Relaxed point defects in CdInPS (R3m)

Each is one defect in a periodic cell, named by the atoms that it adds and removes. Nearby atoms may have rearranged, and its site needn't be the most stable one. Unless it was free, the lattice is the bulk crystal's, which may come from another functional.

Mn in place of one In atom (Cd12In11MnP12S12, charge -1, atomic moments summing to 4.4 μB), loosely relaxed in r2SCAN+rVV10:
48
Lattice="-8.2957 2.3947 -6.7905 -2.0739 -8.3816 -6.7905 -10.3696 1.1974 6.7905" pbc="T T T"
P -10.365 -5.99 -11.047
In -10.369 -3.588 -10.257
S -4.137 -7.191 -7.742
S -14.496 -3.607 -7.729
S -10.363 -3.595 -7.73
S -6.237 -3.603 -7.734
S -8.296 0.009 -7.743
Cd -16.604 -4.785 -6.803
Cd -10.367 -1.197 -6.794
Cd -12.435 -4.799 -6.732
Cd -8.306 -4.799 -6.723
P -16.571 -4.808 -4.264
P -4.156 -4.797 -4.268
P -18.667 -1.181 -4.264
P -14.518 -1.204 -4.262
P -10.372 -1.208 -4.263
P -6.228 -1.208 -4.268
P -12.448 2.392 -4.261
P -12.312 -4.877 -4.213
P -8.388 -4.848 -4.203
In -14.455 -5.972 -3.502
In -6.261 -5.97 -3.488
In -12.448 -2.461 -3.51
In -16.599 -2.405 -3.488
In -8.297 -2.444 -3.49
In -4.142 -2.397 -3.483
In -14.569 1.216 -3.51
In -10.378 1.187 -3.474
In -6.212 1.187 -3.467
Mn -10.34 -5.982 -3.338
S -10.356 -5.983 -0.962
S -12.443 -2.401 -0.956
S -14.52 1.196 -0.955
S -8.296 -2.373 -0.94
S -4.154 -2.4 -0.947
S -10.363 1.198 -0.946
S -6.217 1.199 -0.94
Cd -12.414 -7.17 -0.005
Cd -14.519 -3.597 -0.016
Cd -10.37 -3.61 -0.012
Cd -6.245 -3.606 -0.004
Cd -16.596 -0.001 -0.017
Cd -12.447 -0.004 -0.022
Cd -4.143 0 -0.001
Cd -8.297 0.008 0.058
P -12.443 -0.003 2.515
P -8.301 0.143 2.576
In -10.324 -1.16 3.287

Mn in place of one In atom (Cd12In11MnP12S12, charge +1, atomic moments summing to 3 μB), relaxed in r2SCAN+rVV10:
48
Lattice="-8.2957 2.3947 -6.7905 -2.0739 -8.3816 -6.7905 -10.3696 1.1974 6.7905" pbc="T T T"
P -10.315 -5.962 -11.067
In -10.398 -3.562 -10.268
S -4.128 -7.175 -7.752
S -8.274 0.012 -7.751
S -14.498 -3.615 -7.699
S -10.362 -3.577 -7.728
S -6.275 -3.627 -7.717
Cd -16.608 -4.811 -6.834
Cd -12.399 -4.794 -6.75
Cd -8.343 -4.823 -6.759
Cd -4.173 -4.786 -6.797
Cd -14.516 -1.204 -6.793
Cd -10.354 -1.179 -6.793
Cd -6.23 -1.226 -6.799
P -16.565 -4.816 -4.289
P -4.209 -4.788 -4.258
P -6.252 -1.262 -4.26
P -18.673 -1.163 -4.282
P -14.549 -1.224 -4.258
P -10.381 -1.182 -4.257
P -12.432 2.368 -4.259
P -8.455 -4.893 -4.182
P -12.25 -4.822 -4.178
In -14.445 -5.974 -3.49
In -16.634 -2.423 -3.468
In -12.463 -2.39 -3.48
In -4.141 -2.394 -3.461
In -6.205 1.147 -3.482
In -14.518 1.167 -3.485
In -10.326 1.217 -3.476
Mn -10.377 -6.001 -3.392
In -6.278 -6.031 -3.442
In -8.359 -2.437 -3.441
S -10.367 -5.979 -1.108
S -14.526 1.174 -0.952
S -12.467 -2.39 -0.948
S -8.3 -2.379 -0.909
S -4.139 -2.395 -0.936
S -10.335 1.213 -0.93
S -6.202 1.189 -0.942
Cd -12.439 -7.181 -0.025
Cd -10.397 -3.592 -0.035
Cd -12.431 0.009 -0.023
Cd -8.273 0.029 0.033
Cd -4.124 -0.002 -0.004
P -12.42 0.01 2.514
P -8.217 0.174 2.603
In -10.316 -1.14 3.301

Zn in place of one In atom (Cd12In11P12S12Zn, charge -1), relaxed in r2SCAN+rVV10:
48
Lattice="-8.2957 2.3947 -6.7905 -2.0739 -8.3816 -6.7905 -10.3696 1.1974 6.7905" pbc="T T T"
P -10.359 -5.975 -11.082
In -10.369 -3.576 -10.275
S -4.144 -7.183 -7.753
S -8.298 0.012 -7.754
S -14.494 -3.598 -7.727
S -10.365 -3.589 -7.743
S -6.244 -3.597 -7.737
Cd -16.631 -4.759 -6.831
Cd -10.369 -1.194 -6.801
Cd -12.43 -4.795 -6.731
Cd -8.315 -4.793 -6.718
P -16.572 -4.793 -4.285
P -4.169 -4.79 -4.27
P -18.667 -1.167 -4.287
P -14.516 -1.19 -4.256
P -10.373 -1.197 -4.267
P -6.24 -1.204 -4.271
P -12.452 2.403 -4.266
P -12.3 -4.868 -4.212
P -8.418 -4.852 -4.198
In -14.453 -5.958 -3.513
In -6.278 -5.961 -3.483
In -12.443 -2.453 -3.507
In -16.604 -2.392 -3.491
In -8.308 -2.444 -3.484
In -4.148 -2.387 -3.49
In -14.574 1.236 -3.508
In -10.369 1.205 -3.492
In -6.213 1.2 -3.481
Zn -10.353 -5.967 -3.432
S -10.359 -5.975 -1.052
S -12.444 -2.393 -0.955
S -4.154 -2.392 -0.951
S -14.52 1.206 -0.956
S -10.361 1.209 -0.96
S -8.296 -2.361 -0.937
S -6.222 1.21 -0.95
Cd -12.393 -7.152 -0.049
Cd -14.525 -3.591 -0.019
Cd -10.37 -3.633 -0.043
Cd -6.245 -3.596 -0.002
Cd -16.597 0.005 -0.019
Cd -12.443 0.005 -0.026
Cd -4.149 0.01 -0.01
Cd -8.3 0.026 0.062
P -12.444 0.007 2.511
P -8.298 0.176 2.58
In -10.319 -1.144 3.277

Zn in place of one In atom (Cd12In11P12S12Zn, charge +1), loosely relaxed in r2SCAN+rVV10:
48
Lattice="-8.2957 2.3947 -6.7905 -2.0739 -8.3816 -6.7905 -10.3696 1.1974 6.7905" pbc="T T T"
P -10.337 -5.939 -11.106
In -10.396 -3.545 -10.299
S -4.12 -7.225 -7.759
S -14.59 -3.558 -7.753
S -10.417 -3.633 -7.777
S -6.203 -3.624 -7.766
S -8.363 -0.185 -7.569
Cd -16.567 -4.929 -6.852
Cd -4.186 -4.859 -6.787
Cd -12.519 -4.723 -6.79
Cd -8.31 -4.688 -6.784
Cd -6.187 -1.272 -6.75
Cd -14.496 -1.202 -6.762
Cd -8.325 2.252 -6.843
Cd -10.497 -1.308 -6.738
P -16.559 -4.771 -4.332
P -8.36 -4.762 -4.277
P -4.185 -4.77 -4.271
P -12.427 -4.747 -4.284
P -12.483 2.44 -4.264
P -10.385 -1.156 -4.223
P -6.199 -1.174 -4.227
P -18.634 -1.135 -4.192
P -14.543 -1.104 -4.247
Zn -10.398 -5.65 -3.799
In -14.474 -5.974 -3.506
In -6.283 -5.938 -3.491
In -16.557 -2.397 -3.495
In -12.469 -2.36 -3.511
In -8.298 -2.385 -3.544
In -4.125 -2.384 -3.471
In -6.181 1.242 -3.528
In -10.383 1.269 -3.543
In -14.508 1.249 -3.339
S -10.365 -6.856 -1.589
S -12.479 -2.463 -0.967
S -10.406 1.245 -0.963
S -6.119 1.283 -0.965
S -8.264 -2.358 -0.943
S -4.162 -2.404 -0.943
S -14.418 1.035 -0.84
Cd -8.246 0.118 -0.602
Cd -4.11 -0.033 0.003
Cd -12.357 -0.116 0.064
Cd -10.379 -3.137 0.159
P -12.385 -0.017 2.576
P -8.303 0.375 3.354
In -10.355 -1.159 3.536

V in place of one In atom (Cd12In11P12S12V, charge +2), relaxed in r2SCAN+rVV10:
48
Lattice="-8.2957 2.3947 -6.7905 -2.0739 -8.3816 -6.7905 -10.3696 1.1974 6.7905" pbc="T T T"
P -10.314 -5.96 -11.062
In -10.395 -3.564 -10.255
S -4.114 -7.173 -7.759
S -8.267 0.017 -7.763
S -14.479 -3.603 -7.674
S -10.352 -3.574 -7.714
S -6.284 -3.632 -7.696
Cd -16.547 -4.832 -6.808
Cd -12.38 -4.815 -6.806
Cd -4.185 -4.794 -6.794
Cd -14.496 -1.186 -6.785
Cd -10.351 -1.172 -6.813
Cd -6.243 -1.232 -6.796
Cd -8.344 -4.822 -6.747
P -16.563 -4.812 -4.279
P -4.199 -4.792 -4.261
P -6.245 -1.25 -4.263
P -18.664 -1.173 -4.282
P -14.562 -1.227 -4.256
P -10.37 -1.189 -4.281
P -12.433 2.387 -4.281
P -12.207 -4.938 -4.198
P -8.463 -4.889 -4.126
In -14.485 -6.033 -3.48
In -12.437 -2.382 -3.47
In -4.153 -2.405 -3.453
In -14.5 1.193 -3.473
In -10.336 1.215 -3.489
In -6.206 1.151 -3.466
V -10.341 -5.972 -3.369
In -6.228 -6.038 -3.414
In -16.636 -2.427 -3.443
In -8.342 -2.379 -3.416
S -10.351 -5.983 -1.149
S -12.469 -2.428 -0.956
S -14.555 1.184 -0.959
S -8.285 -2.363 -0.886
S -4.134 -2.388 -0.938
S -10.366 1.196 -0.947
S -6.197 1.196 -0.925
Cd -12.461 -0.015 -0.071
Cd -10.38 -3.549 -0.022
Cd -4.116 0.002 -0.023
Cd -0.026 -0.02 -0.005
Cd -8.285 0.059 -0.015
P -12.457 -0.013 2.463
P -8.305 0.275 2.593
In -10.39 -1.159 3.306

V in place of one In atom (Cd12In11P12S12V, atomic moments summing to 1.8 μB), relaxed in r2SCAN+rVV10:
48
Lattice="-8.2957 2.3947 -6.7905 -2.0739 -8.3816 -6.7905 -10.3696 1.1974 6.7905" pbc="T T T"
P -10.342 -5.975 -11.06
In -10.378 -3.575 -10.264
S -8.29 0.008 -7.752
S -4.136 -7.186 -7.75
S -14.482 -3.61 -7.704
S -10.358 -3.587 -7.732
S -6.26 -3.617 -7.718
Cd -16.575 -4.805 -6.809
Cd -12.403 -4.81 -6.752
Cd -4.164 -4.795 -6.801
Cd -14.524 -1.205 -6.79
Cd -10.364 -1.191 -6.799
Cd -6.234 -1.211 -6.801
Cd -8.325 -4.81 -6.731
P -16.566 -4.809 -4.276
P -4.179 -4.797 -4.265
P -18.663 -1.174 -4.273
P -14.533 -1.212 -4.258
P -10.374 -1.196 -4.266
P -6.238 -1.229 -4.266
P -12.438 2.384 -4.266
P -12.288 -4.879 -4.208
P -8.411 -4.861 -4.178
In -14.46 -5.994 -3.499
In -6.254 -6 -3.458
In -16.611 -2.413 -3.471
In -12.443 -2.43 -3.494
In -8.32 -2.423 -3.459
In -4.149 -2.401 -3.473
In -14.54 1.208 -3.494
In -10.354 1.201 -3.481
In -6.208 1.172 -3.476
V -10.339 -5.975 -3.334
S -10.355 -5.982 -1.026
S -12.455 -2.407 -0.954
S -14.53 1.186 -0.954
S -10.362 1.197 -0.951
S -8.291 -2.364 -0.914
S -4.148 -2.397 -0.944
S -6.212 1.199 -0.943
Cd -10.373 -3.578 -0.016
Cd -12.448 -0.007 -0.036
Cd -8.291 0.035 0.039
Cd -4.14 0 -0.008
P -12.452 -0.008 2.499
P -8.29 0.171 2.583
In -10.343 -1.151 3.29
Cd -10.372 1.194 6.778

V in place of one In atom (Cd12In11P12S12V, charge -2, atomic moments summing to 3 μB), loosely relaxed in r2SCAN+rVV10:
48
Lattice="-8.2957 2.3947 -6.7905 -2.0739 -8.3816 -6.7905 -10.3696 1.1974 6.7905" pbc="T T T"
P -10.364 -5.988 -11.024
In -10.381 -3.571 -10.271
S -14.505 -3.612 -7.758
S -4.138 -7.191 -7.736
S -10.367 -3.59 -7.746
S -6.232 -3.601 -7.75
S -8.296 0.007 -7.738
Cd -16.558 -4.82 -6.782
Cd -10.372 -1.201 -6.8
Cd -8.31 2.384 -6.766
Cd -12.441 -4.783 -6.731
Cd -8.304 -4.797 -6.745
P -4.179 -4.794 -4.279
P -18.666 -1.153 -4.25
P -14.526 -1.208 -4.29
P -10.377 -1.204 -4.269
P -6.235 -1.233 -4.278
P -12.447 2.384 -4.267
P -12.226 -4.905 -4.218
P -8.481 -4.901 -4.228
P -16.55 -4.823 -4.247
In -6.309 -5.966 -3.52
In -14.406 -5.947 -3.503
In -12.456 -2.48 -3.536
In -8.317 -2.488 -3.519
In -16.601 -2.407 -3.505
In -4.128 -2.391 -3.497
In -14.593 1.22 -3.534
In -10.379 1.186 -3.463
In -6.206 1.166 -3.481
V -10.352 -5.982 -3.162
S -12.448 -2.388 -0.969
S -8.304 -2.377 -0.966
S -4.156 -2.402 -0.96
S -14.511 1.183 -0.967
S -6.216 1.193 -0.955
S -10.358 1.203 -0.94
S -10.352 -5.986 -0.817
Cd -14.513 -3.591 -0.025
Cd -10.375 -3.559 0.004
Cd -6.254 -3.613 -0.029
Cd -16.588 0.001 -0.024
Cd -12.436 0.001 -0.016
Cd -4.149 -0.004 -0.008
Cd -8.288 -0.002 0.06
P -12.423 0.01 2.522
P -8.283 0.237 2.573
In -10.278 -1.128 3.285

V in place of one In atom (Cd12In11P12S12V, charge -1, atomic moments summing to 2.4 μB), loosely relaxed in r2SCAN+rVV10:
48
Lattice="-8.2957 2.3947 -6.7905 -2.0739 -8.3816 -6.7905 -10.3696 1.1974 6.7905" pbc="T T T"
P -10.347 -5.978 -11.061
In -10.377 -3.578 -10.261
S -4.136 -7.189 -7.74
S -14.495 -3.615 -7.723
S -10.356 -3.592 -7.729
S -6.25 -3.612 -7.721
S -8.293 0.012 -7.74
Cd -16.607 -4.787 -6.809
Cd -10.367 -1.195 -6.792
Cd -12.421 -4.792 -6.733
Cd -8.313 -4.806 -6.703
P -16.571 -4.809 -4.269
P -4.17 -4.795 -4.262
P -18.668 -1.176 -4.266
P -14.54 -1.216 -4.268
P -10.368 -1.2 -4.259
P -6.234 -1.224 -4.264
P -12.435 2.39 -4.258
P -8.45 -4.885 -4.173
P -12.309 -4.823 -4.202
In -14.45 -5.958 -3.499
In -6.281 -5.975 -3.482
In -8.313 -2.462 -3.484
In -16.612 -2.41 -3.476
In -12.46 -2.415 -3.501
In -4.134 -2.391 -3.486
In -14.532 1.184 -3.503
In -10.356 1.197 -3.479
In -6.209 1.174 -3.474
V -10.405 -6.018 -3.385
S -10.344 -5.972 -1.037
S -14.517 1.19 -0.951
S -12.447 -2.394 -0.949
S -8.302 -2.373 -0.934
S -4.153 -2.401 -0.948
S -10.348 1.205 -0.943
S -6.212 1.2 -0.942
Cd -12.405 -7.161 -0.021
Cd -14.521 -3.595 -0.009
Cd -10.376 -3.61 -0.015
Cd -6.245 -3.609 -0.007
Cd -16.596 -0.004 -0.011
Cd -12.438 0.002 -0.019
Cd -4.141 -0.004 -0.001
Cd -8.283 0.011 0.054
P -12.428 0.007 2.52
P -8.251 0.117 2.586
In -10.312 -1.159 3.291

V in place of one In atom (Cd12In11P12S12V, charge +1, atomic moments summing to 1 μB), relaxed in r2SCAN+rVV10:
48
Lattice="-8.2957 2.3947 -6.7905 -2.0739 -8.3816 -6.7905 -10.3696 1.1974 6.7905" pbc="T T T"
P -10.328 -5.967 -11.063
In -10.377 -3.567 -10.262
S -8.279 0.013 -7.751
S -4.124 -7.18 -7.748
S -14.481 -3.605 -7.695
S -10.347 -3.58 -7.725
S -6.279 -3.63 -7.698
Cd -16.554 -4.823 -6.809
Cd -12.388 -4.807 -6.789
Cd -4.177 -4.794 -6.79
Cd -14.512 -1.197 -6.787
Cd -10.359 -1.183 -6.805
Cd -6.24 -1.224 -6.792
Cd -8.342 -4.82 -6.72
P -16.559 -4.81 -4.278
P -4.183 -4.797 -4.257
P -18.658 -1.169 -4.277
P -14.55 -1.22 -4.254
P -10.374 -1.194 -4.274
P -6.24 -1.236 -4.259
P -12.438 2.385 -4.274
P -12.257 -4.928 -4.222
P -8.44 -4.877 -4.118
In -14.47 -6.016 -3.483
In -16.626 -2.423 -3.452
In -12.437 -2.412 -3.484
In -4.151 -2.403 -3.461
In -14.523 1.206 -3.485
In -10.347 1.207 -3.491
In -6.201 1.167 -3.474
V -10.35 -5.98 -3.351
In -6.24 -6.018 -3.442
In -8.33 -2.402 -3.444
S -10.334 -5.972 -1.097
S -12.465 -2.419 -0.958
S -14.546 1.182 -0.959
S -10.362 1.199 -0.955
S -8.287 -2.365 -0.906
S -4.143 -2.393 -0.938
S -6.2 1.206 -0.937
Cd -12.453 -0.009 -0.056
Cd -10.376 -3.555 -0.018
Cd -8.283 0.048 0
Cd -4.13 0.002 -0.014
Cd -0.012 -0.01 -0.01
P -12.457 -0.011 2.48
P -8.319 0.224 2.567
In -10.368 -1.151 3.305

N in place of one S atom (Cd12In12NP12S11, charge +1), loosely relaxed in r2SCAN+rVV10:
48
Lattice="-8.2957 2.3947 -6.7905 -2.0739 -8.3816 -6.7905 -10.3696 1.1974 6.7905" pbc="T T T"
P -10.321 -5.933 -11.246
In -10.392 -3.586 -10.32
S -4.033 -7.254 -7.793
S -6.203 -3.659 -7.767
S -10.445 -3.646 -7.781
S -14.688 -3.581 -7.733
S -8.356 -0.183 -7.484
Cd -16.923 -4.834 -7.045
Cd -4.18 -4.907 -6.8
Cd -12.571 -4.728 -6.834
Cd -8.338 -4.703 -6.807
Cd -6.166 -1.301 -6.761
Cd -14.491 -1.217 -6.771
Cd -10.497 -1.31 -6.734
P -16.597 -4.747 -4.47
P -4.172 -4.777 -4.278
P -12.547 -4.675 -4.303
P -8.271 -4.708 -4.274
P -12.496 2.432 -4.284
P -10.387 -1.164 -4.216
P -6.168 -1.156 -4.229
P -18.639 -1.142 -4.159
P -14.566 -1.084 -4.249
In -10.358 1.289 -3.627
In -6.185 1.28 -3.569
In -14.573 -5.985 -3.533
In -6.231 -5.967 -3.454
In -10.427 -5.675 -3.536
In -16.558 -2.422 -3.502
In -4.104 -2.388 -3.479
In -12.498 -2.291 -3.474
In -8.268 -2.323 -3.521
In -14.509 1.244 -3.295
N -10.37 -7.037 -1.685
S -10.387 1.258 -1.02
S -6.082 1.287 -0.994
S -12.478 -2.449 -0.945
S -4.16 -2.411 -0.947
S -8.261 -2.337 -0.928
S -14.401 1.055 -0.79
Cd -8.221 0.147 -0.627
Cd -4.042 -0.028 -0.02
Cd -12.332 -0.076 0.076
Cd -10.374 -3.068 0.214
P -12.346 -0.036 2.591
In -10.343 -1.194 3.618
P -8.298 0.307 3.707
Cd -10.063 1.145 6.529

N in place of one S atom (Cd12In12NP12S11, charge +3), loosely relaxed in r2SCAN+rVV10:
48
Lattice="-8.2957 2.3947 -6.7905 -2.0739 -8.3816 -6.7905 -10.3696 1.1974 6.7905" pbc="T T T"
P -9.354 -5.402 -11.61
In -10.365 -3.379 -10.285
S -10.455 -3.681 -7.799
S -4.217 -7.142 -7.737
S -14.76 -3.627 -7.696
S -6.24 -3.606 -7.703
S -8.291 -0.079 -7.737
Cd -12.626 -4.753 -6.856
Cd -8.328 -4.807 -6.883
Cd -10.44 -1.273 -6.881
Cd -14.571 -1.227 -6.786
Cd -16.886 -4.809 -6.688
N -19.072 -3.828 -6.265
P -12.435 -4.756 -4.293
P -4.178 -4.755 -4.276
P -8.205 -4.738 -4.329
P -14.444 -1.157 -4.259
P -10.304 -1.241 -4.34
P -6.208 -1.239 -4.276
P -12.447 2.474 -4.339
P -16.467 -4.72 -4.196
P -18.546 -1.126 -4.192
In -10.303 -5.95 -3.988
In -14.467 -6.007 -3.483
In -12.407 -2.387 -3.452
In -6.031 1.097 -3.497
In -14.491 1.222 -3.453
In -6.207 -5.967 -3.401
In -8.272 -2.393 -3.404
In -4.132 -2.384 -3.442
In -16.482 -2.331 -3.406
In -10.778 0.961 -3.357
S -10.373 1.193 -0.954
S -6.342 1.169 -1.012
S -8.448 -2.591 -0.908
S -12.404 -2.441 -0.931
S -4.197 -2.422 -0.934
S -14.539 1.25 -0.933
Cd -8.352 -0.181 -0.07
Cd -4.251 -0.021 -0.09
Cd -14.523 -3.542 -0.008
Cd -16.552 -0.036 -0.009
Cd -12.48 -0.021 0.003
Cd -10.532 -3.841 0.107
P -12.44 0 2.527
P -8.261 -0.012 2.494
In -10.36 -1.144 3.307
Cd -10.505 1.12 6.306

N in place of one S atom (Cd12In12NP12S11, atomic moments summing to 0.6 μB), loosely relaxed in r2SCAN+rVV10:
48
Lattice="-8.2957 2.3947 -6.7905 -2.0739 -8.3816 -6.7905 -10.3696 1.1974 6.7905" pbc="T T T"
P -10.302 -5.937 -11.234
In -10.35 -3.543 -10.368
S -4.039 -7.218 -7.779
S -8.16 -7.084 -7.793
S -6.289 -3.669 -7.78
S -10.419 -3.624 -7.817
S -14.615 -3.602 -7.694
S -8.37 -0.229 -7.649
Cd -16.851 -4.863 -7.01
Cd -4.192 -4.826 -6.828
Cd -12.472 -4.722 -6.727
Cd -8.399 -4.735 -6.707
Cd -10.487 -1.294 -6.734
P -16.572 -4.716 -4.447
P -18.656 -1.117 -4.414
P -4.17 -4.762 -4.292
P -6.185 -1.157 -4.282
P -14.582 -1.077 -4.273
P -12.452 2.46 -4.285
P -8.377 -4.802 -4.173
P -12.36 -4.748 -4.189
P -10.388 -1.19 -4.213
In -10.344 1.262 -3.621
In -6.155 1.271 -3.578
In -14.499 -5.908 -3.531
In -16.634 -2.354 -3.535
In -8.245 -2.377 -3.512
In -4.114 -2.37 -3.499
In -12.543 -2.323 -3.466
In -6.236 -5.925 -3.436
In -14.494 1.278 -3.354
In -10.383 -5.222 -2.555
N -10.382 -7.3 -1.632
S -4.159 -2.394 -0.959
S -10.372 1.301 -1.018
S -12.532 -2.351 -0.936
S -8.271 -2.31 -0.93
S -14.404 1.055 -0.841
Cd -8.23 0.131 -0.673
Cd -10.417 -3.698 -0.192
Cd -18.451 3.454 -0.235
Cd -6.232 -3.582 -0.008
Cd -16.549 -0.096 -0.028
Cd -4.05 -0.008 -0.025
Cd -12.31 -0.039 0.062
P -12.398 0.04 2.567
In -10.367 -1.178 3.423
P -8.303 0.372 3.651

N in place of one S atom (Cd12In12NP12S11, charge +2, atomic moments summing to 0.5 μB), loosely relaxed in r2SCAN+rVV10:
48
Lattice="-8.2957 2.3947 -6.7905 -2.0739 -8.3816 -6.7905 -10.3696 1.1974 6.7905" pbc="T T T"
P -10.307 -5.904 -11.229
In -10.38 -3.553 -10.31
S -4.045 -7.235 -7.798
S -6.225 -3.674 -7.753
S -10.425 -3.632 -7.775
S -14.637 -3.589 -7.714
S -8.341 -0.15 -7.517
Cd -16.821 -4.835 -7.01
Cd -4.181 -4.887 -6.797
Cd -12.515 -4.751 -6.831
Cd -8.355 -4.751 -6.819
Cd -6.175 -1.322 -6.771
Cd -14.472 -1.207 -6.774
Cd -10.479 -1.292 -6.749
P -16.622 -4.712 -4.449
P -8.264 -4.777 -4.269
P -4.161 -4.76 -4.28
P -12.549 -4.683 -4.285
P -14.573 -1.08 -4.255
P -12.454 2.446 -4.295
P -10.385 -1.159 -4.236
P -6.201 -1.167 -4.249
P -18.636 -1.09 -4.157
In -8.291 -2.36 -3.559
In -10.33 1.287 -3.623
In -6.193 1.265 -3.573
In -14.608 -5.948 -3.525
In -16.576 -2.387 -3.48
In -4.141 -2.378 -3.481
In -12.494 -2.273 -3.486
In -6.185 -5.971 -3.428
In -10.436 -5.6 -3.444
In -14.418 1.239 -3.299
N -10.346 -7.098 -1.653
S -12.479 -2.454 -0.961
S -8.267 -2.416 -0.972
S -4.15 -2.405 -0.956
S -10.37 1.243 -1.02
S -6.095 1.253 -1.003
S -14.416 1.059 -0.796
Cd -8.222 0.063 -0.724
Cd -12.331 -0.081 0.032
Cd -4.051 -0.029 -0.033
Cd -10.38 -3.06 0.212
P -12.421 0.023 2.547
In -10.484 -1.143 3.59
P -8.288 0.231 3.842
Cd -10.144 1.165 6.567

N in place of one S atom (Cd25In25NP25S24, charge -1), relaxed in r2SCAN+rVV10:
100
Lattice="10.3696 5.9869 -6.7905 10.3696 -5.9869 6.7905 0 -11.9737 -6.7905" pbc="T T T"
P 10.374 -5.985 -11.053
In 8.299 -7.183 -10.256
In 12.448 -7.181 -10.25
In 10.375 -3.591 -10.25
S 18.668 -10.776 -7.752
S 10.371 3.596 -7.752
S 2.075 -10.774 -7.749
S 6.234 -10.779 -7.732
S 14.509 -10.775 -7.731
S 10.371 -10.747 -7.716
S 4.15 -7.169 -7.731
S 8.299 -7.181 -7.727
S 12.445 -7.178 -7.721
S 16.595 -7.171 -7.731
S 6.247 -3.603 -7.715
S 10.374 -3.592 -7.72
S 14.501 -3.6 -7.714
S 8.292 -0.005 -7.731
S 12.455 -0.002 -7.732
Cd 6.22 -8.381 -6.78
Cd 14.523 -8.378 -6.773
Cd 10.375 -1.194 -6.772
Cd 10.372 -8.353 -6.727
Cd 8.321 -4.801 -6.726
Cd 12.428 -4.798 -6.719
P 4.151 -11.972 -4.264
P 8.3 -11.967 -4.265
P 12.445 -11.964 -4.262
P 16.595 -11.971 -4.265
P 2.077 -8.38 -4.264
P 18.672 -8.382 -4.263
P 4.155 -4.789 -4.266
P 16.59 -4.791 -4.263
P 6.23 -1.201 -4.262
P 14.515 -1.199 -4.262
P 8.3 2.396 -4.265
P 12.446 2.399 -4.263
P 6.228 -8.378 -4.247
P 14.517 -8.375 -4.24
P 10.372 -8.314 -4.198
P 8.355 -4.822 -4.197
P 12.394 -4.82 -4.193
P 10.375 -1.204 -4.24
In 6.23 -13.173 -3.476
In 10.373 -13.204 -3.519
In 14.515 -13.172 -3.475
In 4.154 -9.576 -3.457
In 8.32 -9.572 -3.452
In 16.593 -9.575 -3.458
In 2.076 -5.979 -3.476
In 6.24 -5.969 -3.452
In 18.671 -5.98 -3.475
In 4.122 -2.377 -3.518
In 16.624 -2.376 -3.519
In 6.22 1.196 -3.475
In 10.374 1.195 -3.458
In 14.526 1.198 -3.474
In 12.423 -9.569 -3.447
In 14.506 -5.967 -3.44
In 8.293 -2.419 -3.446
In 12.456 -2.417 -3.439
In 10.373 -5.986 -3.1
S 10.371 -13.176 -0.973
N 10.371 -5.983 -0.98
S 4.143 -2.388 -0.973
S 16.6 -2.388 -0.973
S 8.31 -9.516 -0.929
S 12.431 -9.514 -0.924
S 6.281 -6.003 -0.928
S 14.465 -6.002 -0.917
S 8.342 -2.434 -0.924
S 12.401 -2.43 -0.917
Cd 8.61 -7.002 -0.136
Cd 12.13 -6.998 -0.129
Cd 10.368 -3.954 -0.129
Cd 8.302 -14.368 -0.009
Cd 12.441 -14.365 -0.009
Cd 10.37 -10.765 -0.031
Cd 6.25 -10.743 -0.008
Cd 14.493 -10.741 -0.01
Cd 4.19 -7.176 -0.007
Cd 16.558 -7.18 -0.006
Cd 2.077 -3.587 -0.009
Cd 6.229 -3.596 -0.03
Cd 14.512 -3.593 -0.024
Cd 18.664 -3.589 -0.011
Cd 4.148 -0.002 -0.009
Cd 8.313 -0.035 -0.01
Cd 12.429 -0.031 -0.006
Cd 16.593 -0.001 -0.01
P 8.318 -7.171 2.432
P 12.429 -7.17 2.435
P 10.373 -3.613 2.434
P 10.373 -10.773 2.514
P 6.225 -3.591 2.516
P 14.52 -3.591 2.52
In 10.373 -8.357 3.287
In 8.317 -4.799 3.288
In 12.428 -4.799 3.292
Cd 10.371 -5.986 6.782

Ni in place of one In atom (Cd12In11NiP12S12, charge -1, atomic moments summing to 1.6 μB), relaxed in r2SCAN+rVV10:
48
Lattice="-8.2957 2.3947 -6.7905 -2.0739 -8.3816 -6.7905 -10.3696 1.1974 6.7905" pbc="T T T"
P -10.323 -5.967 -11.089
In -10.386 -3.57 -10.268
S -4.128 -7.184 -7.747
S -14.494 -3.615 -7.712
S -10.357 -3.585 -7.734
S -6.272 -3.626 -7.719
S -8.282 0.011 -7.747
Cd -16.654 -4.766 -6.85
Cd -4.161 -4.788 -6.795
Cd -14.542 -1.216 -6.786
Cd -10.356 -1.189 -6.783
Cd -6.224 -1.216 -6.796
Cd -12.413 -4.783 -6.696
Cd -8.34 -4.819 -6.666
P -16.566 -4.816 -4.294
P -4.204 -4.794 -4.252
P -6.255 -1.251 -4.253
P -18.676 -1.169 -4.294
P -12.237 -4.836 -4.166
P -14.537 -1.214 -4.244
P -10.373 -1.187 -4.245
P -12.434 2.38 -4.246
P -8.543 -4.94 -4.136
Ni -10.444 -6.035 -3.461
In -6.332 -5.98 -3.472
In -14.415 -5.938 -3.508
In -8.343 -2.504 -3.472
In -16.63 -2.42 -3.479
In -12.457 -2.425 -3.496
In -4.131 -2.387 -3.48
In -14.548 1.195 -3.496
In -10.328 1.217 -3.475
In -6.204 1.165 -3.478
S -10.342 -5.975 -1.159
S -12.451 -2.386 -0.943
S -8.3 -2.371 -0.923
S -4.148 -2.4 -0.938
S -14.51 1.181 -0.943
S -10.329 1.217 -0.932
S -6.206 1.199 -0.944
Cd -12.355 -7.137 -0.065
Cd -10.379 -3.665 -0.059
Cd -12.419 0.01 -0.005
Cd -4.131 0.001 0.007
Cd -8.272 0.016 0.091
P -12.407 0.016 2.537
P -8.229 0.195 2.622
In -10.272 -1.14 3.282
